Relaxed structures from a DFT study of an α-In2Se3-type monolayer of In2Se3; at +4% biaxial strain

They can include metastable forms, forms that only their symmetry keeps from distorting, and reference structures, such as a clean host or a free molecule. Many lattices were held, and may come from another functional.

A free-standing sheet (2 In and 3 Se atoms), relaxed in r2SCAN+rVV10:
5
Lattice="3.6306 -2.0962 0 3.6306 2.0962 0 0 0 21" pbc="T T F"
Se 5.809 0 7.462
In 0.968 0 8.678
Se 3.389 0 10.5
In 5.809 0 12.322
Se 0.968 0 13.538

A free-standing sheet (2 In and 3 Se atoms), relaxed in r2SCAN+rVV10:
5
Lattice="3.6306 -2.0962 0 3.6306 2.0962 0 0 0 21" pbc="T T F"
Se 2.905 0 7.226
In 5.325 0 8.378
Se 5.325 0 10.897
In 2.905 0 12.531
Se 0.484 0 13.773

A free-standing sheet (2 In and 3 Se atoms), relaxed in r2SCAN+rVV10:
5
Lattice="3.6306 -2.0962 0 3.6306 2.0962 0 0 0 21" pbc="T T F"
Se 6.006 0.1 7.365
In 1.134 0.034 8.574
Se 2.959 0.248 10.5
In 5.863 -0.161 12.426
Se 0.981 -0.221 13.635

A free-standing sheet (2 In and 3 Se atoms), relaxed in r2SCAN+rVV10 while held at one point of the path of reversal:
5
Lattice="3.6306 -2.0962 0 3.6306 2.0962 0 0 0 21" pbc="T T F"
Se 6.015 0.11 7.365
In 1.142 0.043 8.575
Se 2.959 0.258 10.504
In 5.852 -0.176 12.437
Se 0.974 -0.235 13.644

A free-standing sheet (2 In and 3 Se atoms), relaxed in r2SCAN:
5
Lattice="3.6504 -2.1075 0 3.6504 2.1075 0 0 0 21" pbc="T T F"
Se 5.841 0 7.465
In 0.973 0 8.672
Se 3.407 0 10.5
In 5.841 0 12.328
Se 0.973 0 13.535

A free-standing sheet (2 In and 3 Se atoms), relaxed in r2SCAN:
5
Lattice="3.6504 -2.1075 0 3.6504 2.1075 0 0 0 21" pbc="T T F"
Se 7.3 0 7.171
In 2.433 0 8.314
Se 2.433 0 10.835
In 4.868 0 12.472
Se 0.001 0 13.707

A free-standing sheet (2 In and 3 Se atoms), relaxed in r2SCAN:
5
Lattice="3.6504 -2.1075 0 3.6504 2.1075 0 0 0 21" pbc="T T F"
Se 2.92 0 7.232
In 5.354 0 8.374
Se 5.354 0 10.897
In 2.92 0 12.533
Se 0.487 0 13.768

A free-standing sheet (2 In and 3 Se atoms), relaxed in r2SCAN:
5
Lattice="3.6504 -2.1075 0 3.6504 2.1075 0 0 0 21" pbc="T T F"
Se 6.235 0.351 7.269
In 1.316 0.322 8.449
Se 2.884 0.302 10.5
In 5.733 -0.458 12.551
Se 4.517 1.59 13.731

A free-standing sheet (2 In and 3 Se atoms), relaxed in r2SCAN while held at one point of the path of reversal:
5
Lattice="3.6504 -2.1075 0 3.6504 2.1075 0 0 0 21" pbc="T T F"
Se 6.232 0.347 7.275
In 1.313 0.318 8.456
Se 2.885 0.3 10.505
In 5.736 -0.452 12.554
Se 4.519 1.595 13.734

A free-standing sheet (2 In and 3 Se atoms), relaxed in PBEsol:
5
Lattice="3.624 -2.0923 0 3.624 2.0923 0 0 0 21" pbc="T T F"
Se 5.798 0 7.478
In 0.966 0 8.697
Se 3.382 0 10.5
In 5.798 0 12.303
Se 0.966 0 13.522

A free-standing sheet (2 In and 3 Se atoms), relaxed in PBEsol:
5
Lattice="3.624 -2.0923 0 3.624 2.0923 0 0 0 21" pbc="T T F"
Se 7.247 0 7.167
In 2.415 0 8.328
Se 2.416 0 10.852
In 4.833 0 12.453
Se 0.001 0 13.7

A free-standing sheet (2 In and 3 Se atoms), relaxed in PBEsol:
5
Lattice="3.624 -2.0923 0 3.624 2.0923 0 0 0 21" pbc="T T F"
Se 2.899 0 7.233
In 5.315 0 8.394
Se 5.315 0 10.919
In 2.899 0 12.519
Se 0.483 0 13.766

A free-standing sheet (2 In and 3 Se atoms), relaxed in PBEsol:
5
Lattice="3.624 -2.0923 0 3.624 2.0923 0 0 0 21" pbc="T T F"
Se 5.951 0.044 7.399
In 1.092 -0.026 8.615
Se 2.981 0.232 10.5
In 5.884 -0.096 12.385
Se 1.004 -0.154 13.601

A free-standing sheet (2 In and 3 Se atoms), relaxed in PBEsol while held at one point of the path of reversal:
5
Lattice="3.624 -2.0923 0 3.624 2.0923 0 0 0 21" pbc="T T F"
Se 5.951 0.044 7.404
In 1.092 -0.027 8.62
Se 2.981 0.231 10.504
In 5.884 -0.096 12.39
Se 1.005 -0.153 13.606

A free-standing sheet (2 In and 3 Se atoms), relaxed in LDA:
5
Lattice="3.5885 -2.0718 0 3.5885 2.0718 0 0 0 21" pbc="T T F"
Se 5.742 0 7.5
In 0.957 0 8.713
Se 3.349 0 10.5
In 5.742 0 12.287
Se 0.957 0 13.5

A free-standing sheet (2 In and 3 Se atoms), relaxed in LDA:
5
Lattice="3.5885 -2.0718 0 3.5885 2.0718 0 0 0 21" pbc="T T F"
Se 0.001 0 7.262
In 2.393 0 8.415
Se 2.392 -0.001 10.92
In 4.784 0 12.508
Se 3.588 -2.071 13.75

A free-standing sheet (2 In and 3 Se atoms), relaxed in LDA:
5
Lattice="3.5885 -2.0718 0 3.5885 2.0718 0 0 0 21" pbc="T T F"
Se 6.013 0 7.411
In 1.192 0 8.597
Se 2.891 0 10.563
In 5.754 0 12.35
Se 0.897 0 13.579

A free-standing sheet (2 In and 3 Se atoms), relaxed in LDA:
5
Lattice="3.5885 -2.0718 0 3.5885 2.0718 0 0 0 21" pbc="T T F"
Se 2.871 0 7.256
In 5.263 0 8.408
Se 5.263 0 10.916
In 2.871 0 12.503
Se 0.478 0 13.743

A free-standing sheet (2 In and 3 Se atoms), relaxed in LDA:
5
Lattice="3.5885 -2.0718 0 3.5885 2.0718 0 0 0 21" pbc="T T F"
Se 5.872 0.022 7.432
In 1.066 -0.044 8.642
Se 2.97 0.219 10.5
In 5.835 -0.072 12.358
Se 1.003 -0.124 13.568

A free-standing sheet (2 In and 3 Se atoms), relaxed in LDA while held at one point of the path of reversal:
5
Lattice="3.5885 -2.0718 0 3.5885 2.0718 0 0 0 21" pbc="T T F"
Se 5.874 0.023 7.436
In 1.067 -0.044 8.647
Se 2.971 0.221 10.504
In 5.833 -0.075 12.363
Se 1.003 -0.125 13.573
